Relaxed surfaces of Gd3RuO7 (Cmcm)

Miller indices refer to the conventional cell with roughly a = 10.6 Å, b = 7.3 Å, c = 7.4 Å. A slab's termination, or an adsorbate's site, needn't be the most stable one. Unless it was free, the lattice is the bulk crystal's, which may come from another functional.

A (110) slab (12 Gd, 28 O and 4 Ru atoms, net moment 26 μB), relaxed in r2SCAN with the first 19 atoms held:
44
Lattice="6.4739 0 0 -0.0047 7.3799 0 0 0 27.4293" pbc="T T F"
O 4.461 3.991 11.55
Gd 2.674 5.529 11.68
Ru 6.345 0.007 11.828
Ru 6.332 3.698 11.814
Gd 3.528 1.842 11.961
O 1.743 0.295 12.096
O 1.775 3.405 12.235
O 0.215 5.541 12.332
O 5.935 0.303 13.669
O 6.061 3.408 13.76
O 3.031 5.525 13.903
O 3.238 1.84 14.199
Gd 5.228 5.529 14.409
Gd 1.835 3.631 14.654
Gd 2.116 7.322 15.056
Gd 5.199 1.84 15.303
O 0.716 5.529 15.513
O 0.922 1.836 15.809
O 4.364 7.097 15.953
O 1.951 3.465 7.821
O 5.229 5.454 7.905
O 5.393 1.829 8.178
Gd 0.899 5.319 8.363
Gd 4.035 3.619 8.63
Gd 4.498 7.288 9.058
Gd 0.892 1.973 9.162
O 2.863 5.661 9.427
O 3.077 1.725 9.758
O 0.2 7.118 9.855
O 0.234 3.993 9.976
O 5.977 1.857 11.314
O 4.446 7.071 11.438
O 4.161 3.994 15.869
O 3.733 1.903 17.296
O 2.133 7.088 17.302
Ru 4.165 3.786 17.71
Gd 0.569 5.537 17.731
Ru 4.156 0.028 17.943
O 6.023 3.357 17.874
Gd 1.339 1.786 17.954
O 2.267 3.984 18.037
O 6.029 0.295 18.151
O 4.67 5.529 18.264
O 3.282 0.405 19.385

A (101) slab (24 Gd, 56 O and 8 Ru atoms, net moment 56 μB), relaxed in r2SCAN with the first 36 atoms held:
88
Lattice="7.3966 0 0 -0.0027 12.935 0 0 0 27.5012" pbc="T T F"
O 1.293 1.151 11.683
O 2.403 7.626 11.688
Gd 2.202 3.3 12.074
Gd 1.484 9.765 12.073
Ru 3.683 6.318 12.237
Gd 7.143 6.28 12.183
Ru 0.001 12.786 12.236
Gd 3.936 12.751 12.182
Gd 5.899 2.857 12.381
Gd 5.181 9.324 12.378
O 5.126 5.057 12.76
O 5.954 11.527 12.759
O 3.872 2.054 12.938
O 7.209 8.519 12.933
O 2.397 5.348 13.268
O 1.277 11.815 13.271
O 6.769 0.904 13.749
O 4.312 7.368 13.752
O 1.425 2.882 14.267
O 2.257 9.353 14.269
O 7.208 6.206 14.546
O 3.868 12.671 14.545
O 6.101 3.262 14.719
O 4.988 9.723 14.714
Gd 5.181 5.401 15.104
Gd 5.897 11.872 15.106
Gd 3.444 1.917 15.215
Gd 0.236 8.387 15.213
Ru 7.38 1.954 15.268
Ru 3.698 8.423 15.267
Gd 1.482 4.961 15.41
Gd 2.197 11.429 15.412
O 1.426 0.694 15.792
O 2.255 7.164 15.79
O 3.51 4.156 15.965
O 0.171 10.626 15.969
O 4.019 2.783 7.866
O 2.204 5.129 8.314
O 1.458 11.648 8.281
O 7.261 2.066 8.611
O 3.82 8.502 8.581
O 6.045 11.881 8.559
O 5.117 5.347 8.659
Gd 5.271 1.267 9.03
Ru 3.712 4.112 9.084
Gd 5.691 7.479 9.13
Gd 0.256 4.184 9.212
Gd 3.423 10.614 9.217
Ru -0.003 10.824 9.228
Gd 1.517 0.835 9.393
Gd 2.236 7.156 9.434
O 1.405 9.425 9.696
O 2.187 2.969 9.817
O 0.163 6.496 9.864
O 3.545 12.908 9.868
O 6.071 9.658 10.036
O 4.947 3.141 10.288
O 3.146 5.33 10.714
O 0.66 11.715 10.74
O 5.973 0.741 11.237
O 5.151 7.267 11.252
O 0.169 4.139 11.487
O 3.511 10.567 11.471
O 6.016 0.983 16.232
O 4.958 7.497 16.313
O 2.996 9.501 16.749
O 0.579 2.923 16.78
O 6.147 5.117 17.184
O 5.14 11.49 17.374
O 3.491 1.79 17.589
O 0.154 8.267 17.595
O 1.512 5.282 17.673
O 2.47 11.835 17.839
Gd 1.439 1.063 18.093
Gd 2.187 7.42 18.106
Gd 3.442 4.066 18.242
Gd 7.155 10.517 18.181
Gd 5.353 0.786 18.292
Ru 3.693 10.377 18.265
Ru 7.383 4.137 18.404
Gd 5.828 6.97 18.45
O 5.979 2.894 18.803
O 3.837 6.181 18.882
O 5.176 9.371 18.911
O 7.216 12.659 18.868
O 1.478 3.115 19.178
O 2.388 9.507 19.251
O 7.074 5.466 19.625

A (111) slab (18 Gd, 42 O and 6 Ru atoms, net moment 40 μB), relaxed in r2SCAN with the first 25 atoms held:
66
Lattice="6.4729 0 0 2.2482 9.5529 0 0 0 29.3965" pbc="T T F"
O 1.261 4.695 12.326
O 2.51 1.864 12.38
Gd 7.173 9.141 12.725
O 3.967 6.217 12.904
Gd 3.221 3.989 13.178
O 4.717 8.72 13.219
O 0.238 0.854 13.606
O 5.419 3.669 13.57
Ru 2.108 0.918 13.992
Gd 6.612 5.611 14.196
O 7.527 7.73 14.442
O 4.027 0.874 14.502
O 1.756 2.663 14.779
Gd 3.252 7.409 14.833
O 2.387 5.216 15.029
Gd 5.774 2.258 15.286
O 5.213 6.709 15.69
O 4.086 9.463 15.68
O 6.672 4.249 16.207
Gd 6.333 8.718 16.228
Ru 2.118 3.758 16.349
O 3.987 3.367 16.358
O 5.486 0.84 17.016
O 2.511 7.562 17.07
Gd 4.925 5.286 17.416
O 5.293 5.597 7.827
Gd 7.04 3.798 8.158
O 4.842 3.027 8.537
O 4.262 0.227 8.588
O 2.554 4.582 8.829
O 7.865 7.459 8.936
Gd 5.762 7.737 8.856
O 1.04 2.015 9.3
Ru 4.427 4.685 9.272
Gd 8.594 9.539 9.539
Gd 3.277 1.68 9.952
O 6.371 4.694 9.988
O 4.026 6.476 10.111
O 4.436 9.091 10.275
Gd 1.727 6.075 10.597
O 4.057 3.737 10.994
O 5.235 1.083 11.078
O 6.227 7.402 11.367
Gd 6.322 3.035 11.6
Ru 4.311 7.649 11.619
O 2.407 8.083 11.599
O 1.777 2.334 17.639
Gd 0.966 0.078 17.857
O 2.462 4.827 17.915
O 6.681 6.585 18.285
O 5.405 9.349 18.388
Gd 4.102 1.865 18.647
Ru 2.064 6.606 18.695
O 5.275 3.844 19.109
O 4.003 6.571 19.161
O 8.25 8.425 19.401
Gd 1.027 3.492 19.524
O 6.449 1.34 19.824
O 2.927 2.792 20.299
O 1.79 5.584 20.294
Gd 5.802 7.702 20.26
Gd 3.959 4.839 20.717
Ru 2.293 9.372 20.969
O 3.923 8.87 21.33
O 5.501 6.016 21.458
O 7.283 8.976 21.805

A (001) slab (24 Gd, 56 O and 8 Ru atoms, net moment 56 μB), relaxed in r2SCAN with the first 30 atoms held:
88
Lattice="6.4729 0 0 1.9772 12.1422 0 0 0 28.6067" pbc="T T F"
O 1.837 4.964 12.949
O 6.062 11.035 12.949
O 4.026 3.442 12.953
O 1.779 9.514 12.953
Ru 2.108 3.02 13.242
Gd 4.084 5.86 13.176
Ru 6.333 9.091 13.242
Gd 8.309 11.931 13.176
O 2.509 1.174 13.535
O 6.711 2.762 13.537
O 6.735 7.245 13.535
O 4.463 8.834 13.537
O 5.212 0.65 15.07
Gd 4.924 2.886 15.073
O 2.468 3.535 15.086
O 5.278 5.109 15.074
Gd 1.003 5.615 15.073
O 2.964 6.721 15.07
Gd 2.676 8.957 15.073
O 6.693 9.606 15.086
O 3.03 11.18 15.074
Gd 5.228 11.686 15.073
O 2.386 1.087 16.643
O 6.671 2.612 16.642
O 6.611 7.158 16.643
O 4.423 8.683 16.642
Gd 0.137 0.192 16.867
Ru 2.117 3.033 16.931
Gd 4.363 6.263 16.867
Ru 6.342 9.104 16.931
O 2.438 3.499 7.713
O 6.664 9.571 7.711
O 5.061 0.794 7.762
O 5.461 5.019 7.765
O 2.813 6.864 7.762
O 3.213 11.092 7.766
Gd 4.749 2.972 7.896
Gd 1.14 5.487 7.895
Gd 2.501 9.043 7.895
Gd 5.367 11.555 7.894
O 2.39 1.076 9.242
O 6.654 2.613 9.24
O 6.614 7.145 9.238
O 4.405 8.687 9.237
Gd 0.161 0.228 9.408
Gd 4.387 6.303 9.407
Ru 2.091 3.001 9.527
Ru 6.315 9.072 9.528
O 3.965 3.278 9.909
O 1.706 4.86 9.904
O 1.717 9.345 9.909
O 5.938 10.933 9.903
Gd 3.219 0.453 11.418
O 5.424 0.95 11.363
O 1.748 2.509 11.402
Gd 5.788 3.173 11.415
O 5.485 5.411 11.36
Gd 7.441 6.53 11.418
O 3.176 7.017 11.362
O 5.968 8.575 11.394
Gd 3.539 9.242 11.419
O 3.237 11.483 11.358
O 4.001 3.317 17.213
O 1.706 4.88 17.222
O 1.756 9.382 17.234
O 5.955 10.993 17.231
Gd 5.841 3.234 18.718
O 5.919 8.537 18.68
Gd 3.284 0.516 18.759
O 5.533 0.917 18.759
O 1.72 2.413 18.759
O 5.375 5.455 18.8
Gd 7.433 6.533 18.777
Gd 3.518 9.274 18.772
O 3.287 11.523 18.849
O 3.149 7.028 18.869
O 3.972 2.626 19.986
O 1.088 4.521 19.987
O 1.744 9.635 20.317
O 6.095 11.164 20.399
Gd 8.252 11.84 20.406
Ru 2.373 3.35 20.531
Gd 4.459 6.467 20.58
Ru 6.34 9.19 20.605
O 6.627 7.288 20.832
O 4.482 8.774 20.857
O 1.538 2.08 21.398
O 3.263 4.662 21.446

A (101) slab (24 Gd, 56 O and 8 Ru atoms, net moment 56 μB), relaxed in r2SCAN with the first 38 atoms held:
88
Lattice="7.3966 0 0 -0.0027 12.935 0 0 0 27.0275" pbc="T T F"
O 5.959 0.782 11.241
O 5.124 7.245 11.24
O 0.174 4.099 11.517
O 3.511 10.569 11.518
O 1.293 1.151 11.687
O 2.403 7.626 11.691
Gd 2.202 3.3 12.078
Gd 1.484 9.765 12.076
Ru 3.683 6.318 12.24
Gd 7.143 6.28 12.187
Ru 0.001 12.786 12.24
Gd 3.936 12.751 12.185
Gd 5.899 2.857 12.384
Gd 5.181 9.324 12.382
O 5.126 5.057 12.764
O 5.954 11.527 12.763
O 3.872 2.054 12.942
O 7.209 8.519 12.937
O 2.397 5.348 13.271
O 1.277 11.815 13.275
O 6.769 0.904 13.752
O 4.312 7.368 13.756
O 1.425 2.882 14.271
O 2.257 9.353 14.272
O 7.208 6.206 14.549
O 3.868 12.671 14.548
O 6.101 3.262 14.722
O 4.988 9.723 14.718
Gd 5.181 5.401 15.107
Gd 5.897 11.872 15.109
Gd 3.444 1.917 15.218
Gd 0.236 8.387 15.217
Ru 7.38 1.954 15.272
Ru 3.698 8.423 15.271
Gd 1.482 4.961 15.413
Gd 2.197 11.429 15.415
O 1.426 0.694 15.795
O 2.255 7.164 15.794
O 4.039 2.895 7.808
O 7.046 9.365 7.804
O 2.161 5.077 8.271
O 1.525 11.543 8.273
O 7.297 2.044 8.619
O 3.791 8.511 8.619
O 4.764 5.543 8.724
O 6.324 12.013 8.72
Ru 3.698 4.127 9.026
Ru 7.387 10.595 9.024
Gd 5.302 1.272 9.091
Gd 5.786 7.745 9.096
Gd 0.314 4.127 9.269
Gd 3.375 10.593 9.271
Gd 1.431 0.644 9.43
Gd 2.26 7.111 9.431
O 2.27 2.964 9.806
O 0.133 6.456 9.826
O 1.416 9.43 9.804
O 3.556 12.921 9.822
O 5.052 3.24 10.185
O 6.024 9.712 10.186
O 3.047 5.25 10.737
O 0.635 11.715 10.739
O 3.512 4.153 16.008
O 0.17 10.622 16.013
O 6.043 0.985 16.283
O 5.026 7.45 16.286
O 0.675 2.953 16.719
O 3.007 9.422 16.717
O 5.905 5.01 17.393
O 5.169 11.471 17.387
O 3.517 1.808 17.604
O 0.159 8.271 17.604
O 1.189 5.41 17.805
O 2.501 11.889 17.815
Gd 1.471 1.016 18.075
Gd 2.207 7.488 18.076
Gd 3.87 4.042 18.212
Gd 7.2 10.505 18.215
Gd 5.322 0.661 18.304
Ru 7.366 3.978 18.348
Gd 5.748 7.131 18.308
Ru 3.709 10.448 18.352
O 5.878 2.849 18.897
O 3.835 6.199 18.9
O 5.196 9.317 18.904
O 7.235 12.663 18.894
O 1.369 3.076 19.218
O 2.3 9.547 19.212

A (210) slab (30 Gd, 70 O and 10 Ru atoms, net moment 70 μB), relaxed in r2SCAN:
110
Lattice="7.3799 0 0 0.0128 18.2153 0 0 0 26.1489" pbc="T T F"
O 0.038 14.361 7.479
O 3.689 14.366 7.458
O 1.825 5.455 7.754
Gd 5.545 13.191 7.826
O 1.835 1.215 7.977
Gd 1.844 3.266 8.236
O 3.594 8.498 8.441
O 0.057 8.495 8.459
O 1.864 16.129 8.596
Gd 0.113 6.285 8.939
Gd 3.532 6.296 8.936
Ru 0.11 15.435 8.905
Ru 3.627 15.448 8.882
O 7.118 3.542 9.07
O 3.964 3.656 9.1
O 4.084 17.195 9.175
O 7.042 17.191 9.223
Gd 5.515 9.25 9.333
O 5.529 11.664 9.308
O 5.557 14.788 9.261
Gd 1.83 9.239 9.599
Gd 1.866 18.203 9.67
O 5.502 7.027 9.753
O 1.848 11.455 9.822
Gd 5.575 0.636 9.958
O 1.837 6.993 10.147
O 1.857 3.715 10.572
O 0.348 14.707 10.583
O 3.371 14.707 10.558
O 3.51 1.342 10.703
O 0.214 1.336 10.815
Ru 3.724 3.296 10.929
Ru 7.371 3.293 10.929
Gd 3.647 12.033 11.035
O 7.135 5.235 11.118
O 7.154 9.65 11.126
O 3.897 9.654 11.116
Gd 0.053 12.025 11.054
O 3.915 5.182 11.279
O 5.547 2.825 11.368
Gd 5.532 15.377 11.566
O 5.491 17.72 11.792
O 5.563 13.142 11.851
Gd 5.529 6.724 11.975
O 1.918 17.428 11.988
Gd 1.801 5.831 12.081
O 1.853 12.929 12.198
Gd 1.883 15.212 12.348
O 3.411 7.396 12.845
O 3.431 2.879 12.91
O 0.33 3.253 12.871
O 0.251 7.383 12.862
O 1.835 9.793 12.891
Gd 3.645 0.425 12.989
Ru 3.679 9.305 13.061
Ru 7.369 9.309 13.071
Gd 7.347 18.187 13.145
O 5.525 8.82 13.242
O 7.127 15.734 13.225
O 3.948 11.229 13.269
O 7.107 11.219 13.288
O 4.026 15.358 13.258
Gd 5.566 3.401 13.784
O 5.537 5.683 13.934
O 5.596 1.185 14.145
Gd 5.49 12.783 14.052
Gd 1.845 11.889 14.158
O 1.788 0.892 14.34
O 1.868 5.47 14.28
Gd 1.837 3.235 14.566
O 1.862 15.788 14.763
O 0.224 13.429 14.855
O 0.208 8.958 15.014
O 3.465 8.965 15.008
O 3.444 13.38 15.014
Gd 3.738 6.587 15.078
Gd 7.333 6.58 15.096
Ru 0.04 15.317 15.204
Ru 3.687 15.32 15.202
O 3.916 17.276 15.311
O 7.213 17.272 15.434
O 4.033 3.916 15.554
O 7.056 3.896 15.569
O 5.554 14.9 15.561
O 5.523 11.62 15.984
Gd 1.899 17.978 16.175
O 5.535 7.158 16.31
O 1.814 11.585 16.378
Gd 5.538 0.41 16.462
Gd 5.517 9.374 16.534
O 1.841 6.948 16.823
Gd 1.826 9.363 16.8
O 3.336 1.432 16.895
O 1.856 3.825 16.87
O 0.378 1.408 16.97
O 0.281 14.959 17.032
O 3.435 15.07 17.062
Ru 3.794 3.183 17.229
Ru 7.312 3.16 17.247
Gd 3.802 12.33 17.194
Gd 7.221 12.316 17.193
O 5.547 2.484 17.535
O 3.746 10.118 17.675
O 7.283 10.115 17.688
Gd 5.538 15.347 17.897
O 5.501 17.399 18.154
Gd 1.865 5.422 18.306
O 5.516 13.158 18.377
O 3.725 4.244 18.666
O 7.376 4.253 18.66

A (221) slab (24 Gd, 56 O and 8 Ru atoms, net moment 57.7 μB), relaxed in r2SCAN with the first 35 atoms held:
88
Lattice="6.4739 0 0 2.238 15.9609 0 0 0 26.459" pbc="T T F"
O 6.684 8.293 11.104
O 6.73 14.584 11.139
O 0.716 0.246 11.235
Ru 6.336 10.192 11.34
O 3.233 4.16 11.423
Gd 2.116 2.078 11.494
O 6.057 5.777 11.614
O 5.976 12.094 11.562
O 1.734 10.356 11.698
O 4.364 1.529 12.238
Gd 3.518 11.838 12.162
Gd 5.194 3.74 12.445
Gd 1.83 5.644 12.526
O 3.026 7.681 12.551
O 4.452 13.982 12.599
Ru 6.322 13.61 12.731
O 0.918 3.544 12.911
Gd 5.223 7.491 13.021
O 8.239 13.179 13.009
O 5.925 9.765 13.156
Gd 2.665 15.355 13.303
O 2.175 0.951 13.646
O 4.487 5.449 13.946
O 6.68 15.119 13.911
O 7.185 7.072 14.042
Ru 4.093 1.056 14.147
O 3.229 10.986 14.23
Gd 2.111 8.904 14.301
O 3.733 2.958 14.369
O 6.052 12.602 14.421
O 5.965 1.22 14.504
Gd 1.275 2.703 14.968
O 4.359 8.355 15.045
Gd 5.189 10.565 15.252
Gd 1.825 12.469 15.333
O 6.805 2.473 7.272
Gd 2.579 2.038 7.858
O 4.282 3.248 8.155
O 6.949 7.637 8.49
O 3.107 9.624 8.496
Ru 6.24 3.436 8.644
O 5.414 13.329 8.633
O 5.762 5.206 8.755
Gd 4.465 11.154 8.869
O 8.492 14.912 8.946
O 1.73 3.503 9.165
Gd 3.405 5.048 9.433
O 2.962 0.782 9.516
O 6.621 10.706 9.501
Gd 7.352 12.974 9.587
Ru 6.3 6.833 9.86
O 4.484 7.12 9.907
Gd 4.045 14.614 9.854
O 3.1 12.556 10.077
Gd 5.23 0.474 10.169
O 5.997 2.713 10.307
O 1.756 6.309 10.268
Gd 2.6 8.639 10.315
O 4.409 10.07 10.921
O 3.126 14.463 15.301
Ru 4.074 4.482 15.548
O 2.191 4.856 15.694
O 5.973 4.007 15.758
O 3.719 0.611 15.971
O 7.417 10.394 15.961
Gd 6.767 6.262 16.096
Gd 5.27 14.24 16.092
O 2.097 7.688 16.5
O 4.491 6.033 16.705
O 4.346 12.206 16.839
O 7.344 13.868 16.84
Ru 4.074 7.938 16.965
O 3.639 9.842 17.029
O 1.107 1.945 17.068
Gd 8.649 15.657 17.07
O 5.942 8.165 17.278
O 3.784 3.546 17.53
O 4.232 15.291 17.836
Gd 3.088 1.211 17.947
Gd 6.003 3.192 17.918
Gd 7.747 9.434 17.857
Gd 2.741 5.462 18.113
O 7.15 5.116 18.225
Ru 4.257 11.089 18.349
O 5.231 1.164 18.468
O 3.424 7.552 18.692
O 5.868 10.637 18.875
O 2.717 10.924 19.187

A (010) slab (18 Gd, 42 O and 6 Ru atoms, net moment 42 μB), relaxed in r2SCAN with the first 26 atoms held:
66
Lattice="7.3799 0 0 0.0038 10.6258 0 0 0 27.5864" pbc="T T F"
Gd 5.528 2.923 11.581
Gd 5.529 7.7 11.581
Gd 1.84 2.385 12.298
Gd 1.841 8.237 12.297
O 7.096 1.33 12.354
O 7.098 9.29 12.355
O 3.988 1.383 12.495
O 3.993 9.237 12.5
O 1.85 10.622 13.167
Gd 3.63 5.312 13.542
O 5.523 3.9 13.609
O 5.528 6.72 13.608
Ru 0.007 10.624 13.797
Ru 3.697 10.625 13.78
O 1.838 3.901 13.969
Gd 7.32 5.309 14.034
O 1.836 6.722 13.968
O 5.537 0 14.409
O 0.299 1.386 15.074
O 0.293 9.24 15.087
O 3.404 1.332 15.222
O 3.403 9.292 15.22
Gd 5.525 2.386 15.28
Gd 5.527 8.235 15.279
Gd 1.837 2.923 15.995
Gd 1.84 7.698 15.996
Gd 5.537 8.334 8.04
O 3.6 9.404 8.011
O 0.128 9.29 8.061
Gd 1.892 8.065 8.422
O 7.014 6.436 8.737
O 4.096 6.678 8.832
O 1.895 5.649 9.523
Gd 3.701 0.04 10.018
O 5.508 1.372 9.965
O 5.528 9.157 9.98
Gd 7.349 0.035 10.195
Ru 0.075 5.456 10.18
Ru 3.633 5.497 10.193
O 1.891 9.038 10.276
O 1.87 1.245 10.359
O 5.524 5.28 10.769
O 0.283 3.791 10.854
O 3.362 4.033 11.493
O 0.277 6.592 11.618
O 3.432 6.668 11.641
O 7.121 6.666 15.937
O 3.965 6.585 15.954
O 7.053 4.032 16.08
O 3.972 3.788 16.734
O 1.831 5.28 16.808
O 5.556 1.242 17.216
O 5.569 9.035 17.3
Gd 3.654 0.034 17.382
Ru 3.76 5.455 17.397
Ru 7.318 5.494 17.385
Gd 0.007 0.035 17.551
O 1.811 1.37 17.608
O 1.837 9.156 17.596
O 5.583 5.649 18.055
O 0.409 6.674 18.742
O 3.321 6.441 18.837
Gd 5.574 8.066 19.157
Gd 1.842 8.335 19.537
O 3.812 9.293 19.521
O 7.284 9.404 19.561

A (010) slab (30 Gd, 70 O and 10 Ru atoms, net moment 70 μB), relaxed in r2SCAN with the first 26 atoms held:
110
Lattice="7.3799 0 0 0.0038 10.6258 0 0 0 34.983" pbc="T T F"
Gd 5.525 2.386 15.28
Gd 5.527 8.235 15.279
Gd 1.837 2.923 15.995
Gd 1.84 7.698 15.996
O 7.094 3.976 16.054
O 7.096 6.643 16.052
O 3.989 3.924 16.198
O 3.988 6.696 16.193
O 1.846 5.308 16.865
Gd 3.63 10.624 17.24
O 5.524 1.407 17.306
O 5.523 9.213 17.307
Ru 0.003 5.31 17.496
Ru 3.693 5.311 17.478
O 1.832 1.408 17.666
O 1.838 9.213 17.667
Gd 7.32 10.621 17.732
O 5.537 5.312 18.108
O 0.289 3.927 18.785
O 0.299 6.698 18.772
O 3.399 3.978 18.918
O 3.404 6.645 18.921
Gd 5.523 2.922 18.977
Gd 5.525 7.699 18.978
Gd 1.836 2.384 19.694
Gd 1.837 8.235 19.694
Gd 5.523 8.162 8.029
O 3.59 9.248 8.044
O 0.116 9.184 8.073
Gd 1.878 7.89 8.451
O 7.053 6.395 8.734
O 4.059 6.519 8.708
O 1.892 5.638 9.572
O 5.508 1.167 9.99
O 5.522 8.938 9.977
Gd 3.706 10.434 10.034
Gd 7.354 10.437 10.048
O 1.851 1.061 10.234
Ru 0.069 5.447 10.21
Ru 3.647 5.518 10.219
O 1.861 8.861 10.317
O 0.242 3.719 10.671
O 5.532 5.325 10.775
O 3.388 3.994 11.423
Gd 5.505 2.818 11.463
O 0.276 6.538 11.702
O 3.439 6.646 11.698
Gd 5.563 7.684 11.754
Gd 1.829 2.346 11.991
O 7.112 9.364 12.287
Gd 1.807 8.28 12.444
O 3.948 9.306 12.418
O 3.95 1.44 12.517
O 7.093 1.495 12.531
O 1.839 0.078 13.189
O 5.558 3.869 13.554
Gd 3.628 5.188 13.612
O 5.47 6.666 13.721
Ru 0 0.048 13.79
Ru 3.678 0.041 13.782
O 1.767 3.802 13.877
O 1.875 6.648 14.014
Gd 7.31 5.303 14.091
O 5.527 10.602 14.387
O 0.315 9.123 14.92
O 3.384 9.276 15.164
O 0.261 1.252 15.257
O 3.419 1.326 15.259
O 3.947 1.25 19.712
O 7.107 1.324 19.713
O 7.076 9.275 19.804
O 4.009 9.124 20.057
O 1.833 10.599 20.586
Gd 3.616 5.303 20.883
O 5.562 6.646 20.959
O 5.45 3.8 21.096
Ru 3.684 0.048 21.183
Ru 7.362 0.039 21.191
O 1.774 6.665 21.249
O 1.868 3.867 21.42
Gd 7.314 5.182 21.361
O 5.525 0.08 21.783
O 0.257 1.439 22.449
O 3.399 1.494 22.443
Gd 5.49 8.278 22.53
O 0.247 9.304 22.557
O 3.414 9.363 22.684
Gd 5.51 2.343 22.982
Gd 1.869 7.681 23.22
O 3.96 6.532 23.268
O 7.123 6.642 23.279
Gd 1.809 2.816 23.51
O 7.075 3.99 23.547
O 1.835 5.323 24.198
O 3.926 3.715 24.307
O 5.531 1.058 24.739
O 5.539 8.857 24.656
Ru 3.75 5.444 24.762
Ru 7.329 5.513 24.756
Gd 0.006 10.43 24.939
Gd 3.655 10.435 24.927
O 1.808 1.164 24.982
O 1.824 8.936 24.996
O 5.576 5.634 25.402
O 3.355 6.395 26.237
O 0.366 6.511 26.266
Gd 5.557 7.888 26.524
Gd 1.824 8.159 26.945
O 3.796 9.182 26.903
O 7.27 9.245 26.928

A (101) slab (18 Gd, 42 O and 6 Ru atoms, net moment 40.4 μB), relaxed in RPBE with the first 43 atoms held:
66
Lattice="7.6316 0 0 0.0009 13.1002 0 0 0 24.5868" pbc="T T F"
O 4.138 2.836 6.639
O 1.552 11.797 7.04
O 2.26 5.172 7.064
O 6.358 12.118 7.259
O 7.523 2.086 7.408
O 5.077 5.488 7.359
O 3.888 8.575 7.383
Ru 3.822 4.18 7.838
Gd 5.49 1.286 7.852
Gd 5.82 7.614 7.912
Ru 0.004 10.975 7.943
Gd 0.384 4.178 8.009
Gd 3.423 10.711 8.004
Gd 1.586 0.808 8.192
Gd 2.258 7.239 8.222
O 1.469 9.548 8.504
O 2.275 2.997 8.621
O 0.113 6.551 8.625
O 3.682 13.076 8.639
O 6.282 9.764 8.667
O 5.128 3.234 9.045
O 3.239 5.347 9.505
O 0.571 11.89 9.511
O 6.132 0.817 10.059
O 5.308 7.366 10.06
O 0.154 4.153 10.321
O 3.655 10.705 10.32
O 1.296 1.171 10.456
O 2.521 7.727 10.461
Gd 2.212 3.331 10.899
Gd 1.598 9.876 10.896
Ru 3.806 6.415 11.05
Gd 7.296 6.362 10.975
Gd 4.145 12.914 10.974
Ru 0.005 12.964 11.05
Gd 6.028 2.93 11.174
Gd 5.413 9.482 11.174
O 5.31 5.154 11.598
O 6.129 11.706 11.599
O 3.97 2.104 11.749
O 7.471 8.652 11.745
O 2.519 5.404 12.072
O 1.285 11.956 12.077
O 6.995 0.938 12.528
O 4.354 7.43 12.6
O 2.311 9.513 13.062
O 1.5 2.99 13.222
O 7.448 6.263 13.411
O 3.978 12.812 13.42
O 5.187 9.804 13.451
O 6.418 3.323 13.708
Gd 5.356 5.465 13.887
Gd 6.035 11.892 13.913
Gd 3.473 1.988 13.964
Gd 0.343 8.554 13.955
Ru 0.012 1.84 14.123
Gd 1.755 5.198 14.108
Gd 2.131 11.587 14.19
Ru 3.792 8.607 14.28
O 1.561 0.811 14.725
O 3.669 4.17 14.662
O 2.232 7.37 14.682
O 0.148 10.688 14.663
O 6.407 0.87 15.107
O 5.026 7.526 15.115
O 3.37 9.938 15.441

A (101) slab with H added as an adsorbate (18 Gd, 1 H, 42 O and 6 Ru atoms, net moment 41.3 μB), relaxed in RPBE with the first 43 atoms held:
67
Lattice="7.6316 0 0 0.0009 13.1002 0 0 0 24.5868" pbc="T T F"
O 3.368 9.945 6.644
O 6.424 0.882 6.951
O 5.028 7.532 6.975
O 1.58 0.824 7.336
O 3.676 4.182 7.421
O 2.245 7.374 7.416
O 0.156 10.695 7.423
Ru 3.801 8.619 7.807
Ru 0.028 1.848 7.94
Gd 2.137 11.597 7.897
Gd 1.76 5.203 7.976
Gd 3.484 1.999 8.116
Gd 0.352 8.56 8.134
Gd 5.363 5.47 8.201
Gd 6.047 11.905 8.172
O 6.424 3.327 8.369
O 5.191 9.823 8.625
O 7.453 6.267 8.673
O 3.988 12.823 8.663
O 1.51 2.996 8.853
O 2.317 9.521 9.026
O 7.053 0.932 9.511
O 4.386 7.475 9.505
O 2.519 5.404 10.015
O 1.285 11.956 10.01
O 3.97 2.104 10.338
O 7.471 8.652 10.342
O 5.31 5.154 10.489
O 6.129 11.706 10.488
Gd 6.028 2.93 10.913
Gd 5.413 9.482 10.913
Ru 3.806 6.415 11.037
Ru 0.005 12.964 11.037
Gd 7.296 6.362 11.112
Gd 4.145 12.914 11.113
Gd 2.212 3.331 11.187
Gd 1.598 9.876 11.191
O 1.296 1.171 11.631
O 2.521 7.727 11.626
O 0.154 4.153 11.766
O 3.655 10.705 11.767
O 6.132 0.817 12.028
O 5.308 7.366 12.027
O 3.36 5.427 12.647
O 0.609 11.947 12.615
O 5.378 3.272 13.103
O 6.039 9.803 13.25
O 2.463 2.987 13.44
O 0.111 6.517 13.444
O 3.709 13.059 13.433
O 1.145 9.459 13.633
Gd 1.635 0.909 13.848
Gd 2.224 7.248 13.862
Gd 7.331 4.194 14.019
Gd 4.056 10.781 14.026
Ru 7.497 10.875 14.058
Gd 5.506 1.215 14.246
Gd 5.8 7.532 14.169
Ru 3.849 4.188 14.282
O 7.518 2.044 14.688
O 3.886 8.583 14.663
O 5.424 5.39 14.758
O 6.058 11.918 14.828
O 2.538 5.234 15.109
O 1.461 11.899 15.142
O 4.255 2.835 15.46
H 1.225 11.89 16.082
